Relaxed structures from a DFT study of interstitial K at the 30° Shockley partial in Si (Fd-3m)

They can include metastable forms and reference structures, such as a clean host or a free molecule. Learned potentials proposed many of the starting structures, and made any amorphous part.

The defect in the perfect supercell (KSi576, charge +3, net moment 0.9 μB), relaxed in r2SCAN:
577
Lattice="20.0042 -18.8602 0 20.0042 18.8602 0 0 0 15.3993" pbc="T T T"
Si 8.893 -6.284 0
Si 35.537 -3.931 0.005
Si 4.447 -3.14 0.001
Si 17.78 -0.789 -0.001
Si 13.336 2.356 0.001
Si 20.005 2.355 0.002
Si 15.561 3.131 0.006
Si 15.569 5.488 0.024
Si 22.231 5.501 0.006
Si 17.79 6.274 0.015
Si 24.451 6.289 0.001
Si 17.802 8.631 0.03
Si 24.455 8.647 0.005
Si 11.108 8.67 0.004
Si 20.019 9.427 0.017
Si 26.675 9.434 0.001
Si 20.02 11.785 0.026
Si 26.676 11.792 0.003
Si 22.239 12.576 0.009
Si 22.229 14.934 0.004
Si 13.369 9.339 0.081
Si 15.656 12.574 0.083
Si 14.009 11.312 1.17
Si 18.893 -15.718 1.921
Si 18.893 -13.359 1.919
Si 25.562 -13.358 1.919
Si 14.447 -12.575 1.92
Si 21.116 -12.575 1.919
Si 14.446 -10.217 1.92
Si 21.116 -10.216 1.916
Si 27.784 -10.219 1.92
Si 10.004 -9.427 1.922
Si 16.668 -9.432 1.919
Si 23.34 -9.432 1.914
Si 10.003 -7.069 1.922
Si 16.664 -7.074 1.919
Si 23.352 -7.075 1.9
Si 30.051 -7.087 1.915
Si 12.224 -6.285 1.921
Si 18.884 -6.29 1.916
Si 25.584 -6.287 1.892
Si 32.258 -3.963 1.916
Si 5.557 -3.924 1.925
Si 12.222 -3.928 1.921
Si 18.888 -3.932 1.916
Si 25.562 -3.93 1.899
Si 7.78 -3.142 1.923
Si 14.444 -3.144 1.92
Si 21.109 -3.145 1.912
Si 27.784 -3.144 1.896
Si 34.462 -3.142 1.941
Si 1.113 -0.781 1.923
Si 7.779 -0.784 1.922
Si 14.445 -0.786 1.922
Si 21.112 -0.787 1.917
Si 27.785 -0.786 1.9
Si 34.454 -0.783 1.922
Si 3.336 0.002 1.923
Si 10.001 -0.001 1.922
Si 16.667 -0.005 1.924
Si 23.332 0.001 1.913
Si 30.012 -0.021 1.895
Si 36.678 -0.001 1.924
Si 30.012 2.347 1.903
Si 3.335 2.36 1.921
Si 10 2.357 1.922
Si 16.672 2.353 1.933
Si 23.337 2.36 1.92
Si 36.675 2.358 1.92
Si 5.558 3.144 1.921
Si 12.221 3.141 1.924
Si 18.893 3.137 1.929
Si 25.558 3.147 1.916
Si 32.23 3.142 1.916
Si 12.225 5.501 1.928
Si 18.899 5.495 1.94
Si 25.563 5.505 1.922
Si 32.229 5.501 1.918
Si 7.782 6.284 1.923
Si 21.119 6.285 1.932
Si 27.783 6.294 1.921
Si 21.126 8.643 1.941
Si 27.786 8.651 1.924
Si 10.005 9.421 1.94
Si 23.345 9.432 1.932
Si 23.344 11.79 1.937
Si 25.564 12.578 1.928
Si 18.894 14.933 1.93
Si 21.116 15.721 1.926
Si 14.468 6.216 1.978
Si 14.488 8.569 2.01
Si 16.699 9.411 1.963
Si 16.757 11.776 2.011
Si 18.967 12.578 1.98
Si 32.281 -6.322 2.307
Si 20.005 -16.501 3.846
Si 22.227 -15.717 3.846
Si 15.559 -13.358 3.844
Si 22.227 -13.359 3.844
Si 17.782 -12.575 3.844
Si 24.45 -12.575 3.844
Si 11.114 -10.214 3.845
Si 17.78 -10.216 3.842
Si 24.448 -10.217 3.84
Si 13.335 -9.43 3.845
Si 20.003 -9.433 3.84
Si 26.671 -9.432 3.842
Si 13.331 -7.072 3.844
Si 20.004 -7.075 3.833
Si 26.675 -7.075 3.827
Si 8.895 -6.284 3.848
Si 15.551 -6.288 3.841
Si 22.229 -6.288 3.824
Si 28.899 -6.279 3.818
Si 8.891 -3.926 3.847
Si 15.553 -3.93 3.843
Si 22.223 -3.93 3.832
Si 28.89 -3.925 3.822
Si 11.113 -3.143 3.847
Si 17.775 -3.148 3.84
Si 24.444 -3.143 3.824
Si 31.111 -3.149 3.819
Si 4.446 -0.782 3.848
Si 11.112 -0.786 3.847
Si 17.779 -0.791 3.845
Si 24.447 -0.784 3.832
Si 31.121 -0.786 3.829
Si 0.003 0.001 3.849
Si 6.669 0 3.848
Si 13.334 -0.002 3.848
Si 19.999 -0.003 3.842
Si 26.669 0.003 3.825
Si 33.34 0.003 3.843
Si 6.668 2.358 3.846
Si 20.005 2.354 3.85
Si 26.672 2.362 3.835
Si 33.341 2.362 3.842
Si 8.891 3.14 3.848
Si 22.225 3.143 3.845
Si 28.895 3.142 3.827
Si 35.563 3.144 3.845
Si 8.891 5.498 3.849
Si 28.897 5.503 3.837
Si 24.451 6.29 3.847
Si 31.118 6.289 3.842
Si 26.675 9.438 3.848
Si 26.678 11.794 3.85
Si 35.576 -3.93 3.869
Si 4.447 -3.141 3.85
Si 37.789 -0.784 3.85
Si 13.335 2.356 3.851
Si 15.566 3.117 3.872
Si 15.578 5.467 3.899
Si 22.232 5.501 3.853
Si 11.116 6.276 3.856
Si 17.792 6.271 3.872
Si 11.12 8.633 3.867
Si 17.804 8.629 3.887
Si 24.456 8.648 3.853
Si 13.351 9.391 3.926
Si 20.022 9.425 3.873
Si 20.043 11.782 3.901
Si 15.6 12.573 3.927
Si 22.254 12.576 3.875
Si 22.229 14.934 3.853
Si 17.791 15.718 3.858
Si 13.405 11.739 4.16
Si 25.544 -6.283 5.741
Si 25.548 -3.925 5.75
Si 27.767 -3.132 5.741
Si 29.996 0.015 5.743
Si 18.893 -15.716 5.771
Si 18.892 -13.358 5.769
Si 25.559 -13.36 5.769
Si 14.448 -12.572 5.769
Si 21.114 -12.575 5.768
Si 14.447 -10.214 5.768
Si 21.111 -10.217 5.765
Si 27.778 -10.22 5.768
Si 10.005 -9.427 5.771
Si 16.668 -9.431 5.767
Si 23.332 -9.432 5.762
Si 10.003 -7.07 5.772
Si 16.662 -7.073 5.762
Si 23.324 -7.074 5.752
Si 29.995 -7.078 5.759
Si 12.224 -6.286 5.771
Si 18.882 -6.289 5.754
Si 5.56 -3.926 5.775
Si 12.223 -3.929 5.771
Si 18.885 -3.931 5.762
Si 32.231 -3.916 5.759
Si 7.781 -3.142 5.773
Si 14.444 -3.146 5.77
Si 21.105 -3.144 5.755
Si 34.454 -3.136 5.78
Si 1.114 -0.783 5.774
Si 7.78 -0.784 5.772
Si 14.446 -0.789 5.771
Si 21.11 -0.786 5.763
Si 27.776 -0.775 5.75
Si 34.453 -0.778 5.769
Si 3.336 0.001 5.774
Si 10.002 -0.002 5.773
Si 16.672 -0.018 5.777
Si 23.33 0.003 5.755
Si 36.676 0.004 5.773
Si 16.68 2.334 5.787
Si 3.334 2.359 5.771
Si 10.002 2.355 5.773
Si 23.336 2.361 5.765
Si 30.003 2.372 5.754
Si 36.675 2.362 5.77
Si 5.556 3.142 5.771
Si 12.225 3.135 5.778
Si 18.897 3.132 5.78
Si 25.556 3.15 5.758
Si 32.227 3.15 5.764
Si 12.227 5.492 5.783
Si 18.907 5.489 5.79
Si 25.562 5.507 5.768
Si 32.229 5.507 5.767
Si 7.777 6.283 5.772
Si 14.453 6.265 5.816
Si 21.126 6.28 5.783
Si 27.782 6.297 5.759
Si 14.466 8.624 5.843
Si 21.132 8.637 5.791
Si 27.786 8.653 5.768
Si 9.997 9.425 5.779
Si 16.684 9.42 5.811
Si 23.351 9.43 5.783
Si 16.695 11.778 5.844
Si 23.365 11.788 5.791
Si 18.915 12.575 5.818
Si 25.579 12.577 5.782
Si 18.902 14.933 5.784
Si 21.123 15.719 5.78
Si 32.198 -6.265 5.977
Si 28.842 -6.271 7.638
Si 31.084 -3.099 7.639
Si 20.004 -16.5 7.696
Si 22.226 -15.718 7.696
Si 15.558 -13.355 7.694
Si 22.223 -13.36 7.693
Si 17.78 -12.573 7.694
Si 24.445 -12.577 7.693
Si 11.116 -10.21 7.695
Si 17.777 -10.216 7.692
Si 24.438 -10.219 7.688
Si 13.338 -9.428 7.695
Si 19.998 -9.433 7.689
Si 26.658 -9.432 7.685
Si 13.337 -7.071 7.694
Si 19.979 -7.075 7.679
Si 26.63 -7.074 7.671
Si 8.897 -6.286 7.701
Si 15.559 -6.288 7.692
Si 22.19 -6.285 7.664
Si 8.891 -3.928 7.698
Si 15.556 -3.93 7.694
Si 22.208 -3.927 7.679
Si 28.871 -3.912 7.666
Si 35.57 -3.919 7.705
Si 17.779 -3.151 7.694
Si 4.452 -3.141 7.701
Si 11.113 -3.145 7.697
Si 24.425 -3.133 7.667
Si 4.447 -0.783 7.698
Si 11.113 -0.788 7.697
Si 17.783 -0.795 7.7
Si 24.435 -0.776 7.678
Si 37.788 -0.78 7.698
Si 31.105 -0.744 7.672
Si 0.002 0.002 7.699
Si 6.669 0 7.698
Si 13.336 -0.008 7.699
Si 20.003 -0.006 7.694
Si 26.653 0.018 7.668
Si 33.336 0.015 7.687
Si 13.339 2.348 7.701
Si 6.667 2.357 7.696
Si 20.009 2.351 7.702
Si 26.665 2.375 7.682
Si 33.339 2.371 7.69
Si 8.89 3.139 7.698
Si 15.566 3.118 7.709
Si 22.229 3.14 7.697
Si 35.563 3.149 7.694
Si 28.88 3.176 7.667
Si 8.887 5.497 7.697
Si 15.577 5.471 7.721
Si 22.235 5.498 7.705
Si 28.89 5.526 7.683
Si 11.111 6.276 7.703
Si 17.793 6.272 7.715
Si 24.455 6.287 7.699
Si 31.118 6.294 7.692
Si 11.107 8.634 7.704
Si 17.803 8.63 7.723
Si 24.459 8.645 7.705
Si 20.022 9.424 7.716
Si 26.679 9.431 7.7
Si 20.038 11.782 7.723
Si 26.682 11.789 7.706
Si 22.252 12.575 7.712
Si 22.236 14.933 7.703
Si 17.79 15.722 7.705
Si 13.327 9.419 7.768
Si 15.566 12.586 7.769
Si 13.345 11.782 7.859
Si 18.893 -15.716 9.62
Si 18.89 -13.358 9.619
Si 25.554 -13.361 9.618
Si 14.449 -12.568 9.619
Si 21.111 -12.577 9.618
Si 14.448 -10.212 9.62
Si 21.106 -10.219 9.615
Si 27.763 -10.22 9.612
Si 10.006 -9.428 9.623
Si 16.67 -9.43 9.619
Si 23.325 -9.433 9.611
Si 29.986 -9.44 9.614
Si 10.007 -7.071 9.624
Si 16.666 -7.072 9.618
Si 23.276 -7.074 9.587
Si 29.896 -7.083 9.57
Si 12.228 -6.287 9.622
Si 18.888 -6.29 9.616
Si 25.471 -6.274 9.559
Si 5.56 -3.927 9.626
Si 12.224 -3.929 9.621
Si 18.888 -3.933 9.618
Si 25.521 -3.916 9.59
Si 32.202 -3.822 9.571
Si 7.781 -3.143 9.624
Si 14.446 -3.146 9.621
Si 21.107 -3.145 9.612
Si 27.733 -3.108 9.568
Si 34.453 -3.121 9.615
Si 1.114 -0.782 9.623
Si 7.78 -0.785 9.622
Si 14.447 -0.789 9.623
Si 21.112 -0.787 9.618
Si 27.759 -0.752 9.591
Si 34.448 -0.764 9.614
Si 3.336 0.001 9.623
Si 10.002 -0.004 9.623
Si 16.671 -0.01 9.626
Si 23.332 0.002 9.612
Si 36.675 0.008 9.621
Si 29.963 0.08 9.561
Si 16.676 2.346 9.634
Si 3.333 2.359 9.62
Si 10.001 2.354 9.621
Si 23.338 2.36 9.62
Si 29.988 2.418 9.59
Si 36.674 2.365 9.619
Si 5.555 3.141 9.621
Si 12.226 3.131 9.625
Si 18.897 3.133 9.629
Si 25.558 3.149 9.615
Si 32.226 3.157 9.613
Si 12.229 5.487 9.623
Si 18.904 5.491 9.637
Si 25.564 5.506 9.623
Si 32.23 5.513 9.618
Si 14.46 6.247 9.64
Si 7.773 6.282 9.619
Si 21.124 6.281 9.632
Si 27.785 6.292 9.62
Si 14.48 8.597 9.646
Si 21.13 8.639 9.638
Si 27.788 8.649 9.625
Si 16.69 9.415 9.648
Si 23.349 9.429 9.632
Si 16.726 11.773 9.647
Si 23.351 11.788 9.638
Si 18.934 12.575 9.642
Si 25.57 12.575 9.631
Si 18.907 14.932 9.624
Si 21.126 15.72 9.627
Si 32.083 -6.184 9.751
Si 28.674 -6.252 11.393
Si 31.011 -2.947 11.393
Si 20.003 -16.501 11.545
Si 22.225 -15.719 11.546
Si 15.56 -13.351 11.544
Si 22.221 -13.362 11.543
Si 17.782 -12.572 11.545
Si 24.442 -12.58 11.543
Si 11.115 -10.212 11.547
Si 17.78 -10.214 11.544
Si 24.433 -10.223 11.538
Si 13.337 -9.429 11.546
Si 20.001 -9.432 11.543
Si 26.649 -9.432 11.532
Si 13.336 -7.072 11.547
Si 19.996 -7.074 11.543
Si 26.513 -7.077 11.486
Si 8.896 -6.285 11.55
Si 15.557 -6.288 11.545
Si 22.215 -6.286 11.539
Si 8.892 -3.927 11.548
Si 15.556 -3.931 11.545
Si 22.214 -3.929 11.537
Si 28.837 -3.888 11.483
Si 35.578 -3.912 11.531
Si 11.114 -3.144 11.547
Si 17.778 -3.149 11.545
Si 24.433 -3.137 11.53
Si 4.446 -0.784 11.548
Si 11.113 -0.786 11.547
Si 17.782 -0.792 11.549
Si 24.441 -0.78 11.537
Si 37.789 -0.78 11.543
Si 31.069 -0.633 11.487
Si 0.003 0.002 11.547
Si 6.668 -0.001 11.547
Si 13.336 -0.004 11.549
Si 20.002 -0.005 11.545
Si 26.66 0.013 11.531
Si 33.333 0.023 11.534
Si 6.667 2.358 11.545
Si 26.668 2.369 11.54
Si 33.342 2.378 11.54
Si 8.89 3.138 11.546
Si 22.228 3.141 11.548
Si 28.89 3.154 11.541
Si 35.565 3.153 11.544
Si 8.887 5.496 11.542
Si 28.895 5.511 11.547
Si 11.114 6.268 11.544
Si 31.118 6.291 11.546
Si 11.103 8.624 11.53
Si 17.799 15.723 11.545
Si 4.448 -3.142 11.551
Si 13.338 2.354 11.552
Si 20.007 2.353 11.552
Si 15.562 3.13 11.56
Si 15.57 5.487 11.572
Si 22.233 5.499 11.555
Si 17.791 6.273 11.563
Si 24.453 6.288 11.55
Si 17.803 8.63 11.567
Si 24.457 8.646 11.555
Si 13.345 9.341 11.565
Si 20.02 9.425 11.564
Si 26.677 9.433 11.551
Si 13.508 11.666 11.588
Si 20.02 11.783 11.575
Si 26.68 11.791 11.553
Si 15.645 12.595 11.565
Si 22.239 12.574 11.563
Si 22.23 14.933 11.554
Si 31.748 -5.946 12.24
Si 29.841 -7.07 13.215
Si 32.171 -3.771 13.215
Si 34.444 -3.151 13.439
Si 27.764 -3.13 13.44
Si 10.008 9.439 13.438
Si 18.891 -15.719 13.471
Si 18.89 -13.36 13.47
Si 25.561 -13.356 13.467
Si 14.448 -12.572 13.471
Si 21.113 -12.577 13.47
Si 14.447 -10.214 13.471
Si 21.111 -10.219 13.468
Si 27.78 -10.21 13.457
Si 10.004 -9.428 13.473
Si 16.669 -9.431 13.47
Si 23.333 -9.433 13.467
Si 10.004 -7.07 13.474
Si 16.666 -7.073 13.47
Si 23.318 -7.074 13.471
Si 12.225 -6.286 13.472
Si 18.887 -6.289 13.469
Si 25.535 -6.28 13.466
Si 5.559 -3.925 13.475
Si 12.223 -3.929 13.471
Si 18.888 -3.932 13.469
Si 25.544 -3.923 13.453
Si 7.781 -3.141 13.473
Si 14.445 -3.145 13.471
Si 21.108 -3.145 13.465
Si 1.112 -0.784 13.473
Si 7.78 -0.783 13.472
Si 14.446 -0.788 13.473
Si 21.112 -0.786 13.469
Si 27.773 -0.772 13.454
Si 34.444 -0.783 13.459
Si 3.335 0.001 13.473
Si 10.002 0 13.472
Si 16.67 -0.009 13.474
Si 23.332 0.002 13.465
Si 29.991 0.022 13.467
Si 36.673 -0.003 13.467
Si 16.675 2.348 13.481
Si 3.334 2.36 13.47
Si 10.002 2.358 13.472
Si 23.338 2.36 13.472
Si 30.002 2.377 13.473
Si 36.671 2.358 13.468
Si 5.558 3.144 13.47
Si 12.225 3.141 13.476
Si 18.895 3.136 13.478
Si 25.558 3.148 13.469
Si 32.228 3.149 13.469
Si 12.227 5.501 13.476
Si 18.902 5.494 13.487
Si 25.563 5.506 13.474
Si 32.23 5.507 13.47
Si 7.782 6.288 13.465
Si 14.453 6.273 13.498
Si 21.122 6.283 13.482
Si 27.784 6.293 13.473
Si 14.48 8.635 13.519
Si 21.127 8.641 13.488
Si 27.787 8.65 13.475
Si 16.698 9.411 13.498
Si 23.346 9.431 13.481
Si 16.689 11.761 13.52
Si 23.35 11.789 13.484
Si 18.907 12.574 13.5
Si 25.569 12.577 13.478
Si 18.893 14.931 13.478
Si 21.118 15.718 13.478
K 32.278 -6.315 14.858
Si 28.951 -6.276 15.323
Si 31.125 -3.198 15.323
Si 20.003 -16.503 15.395
Si 22.226 -15.719 15.396
Si 15.558 -13.36 15.394
Si 22.227 -13.359 15.393
Si 17.78 -12.576 15.395
Si 24.452 -12.575 15.393
Si 11.115 -10.213 15.397
Si 17.779 -10.218 15.394
Si 24.451 -10.216 15.388
Si 13.336 -9.429 15.396
Si 20.001 -9.434 15.393
Si 26.68 -9.436 15.388
Si 13.335 -7.072 15.395
Si 19.995 -7.076 15.393
Si 26.707 -7.082 15.36
Si 15.556 -6.288 15.394
Si 22.214 -6.288 15.392
Si 8.89 -3.926 15.397
Si 15.555 -3.93 15.395
Si 22.22 -3.93 15.387
Si 28.889 -3.925 15.354
Si 11.112 -3.143 15.396
Si 17.777 -3.147 15.394
Si 24.441 -3.14 15.382
Si 4.447 -0.781 15.397
Si 11.112 -0.785 15.396
Si 24.444 -0.782 15.387
Si 31.137 -0.814 15.363
Si 37.781 -0.789 15.396
Si 6.67 0.003 15.397
Si 13.334 -0.002 15.397
Si 20.001 -0.003 15.395
Si 26.665 0.005 15.383
Si 33.347 -0.005 15.39
Si 6.67 2.362 15.395
Si 26.671 2.364 15.39
Si 33.34 2.357 15.39
Si 8.893 3.147 15.396
Si 22.226 3.143 15.398
Si 35.563 3.141 15.395
Si 28.89 3.155 15.395
Si 8.894 5.508 15.394
Si 28.895 5.511 15.397
Si 11.117 6.3 15.394
Si 31.119 6.29 15.396
Si 17.77 15.71 15.396
Si 20.002 18.857 15.397
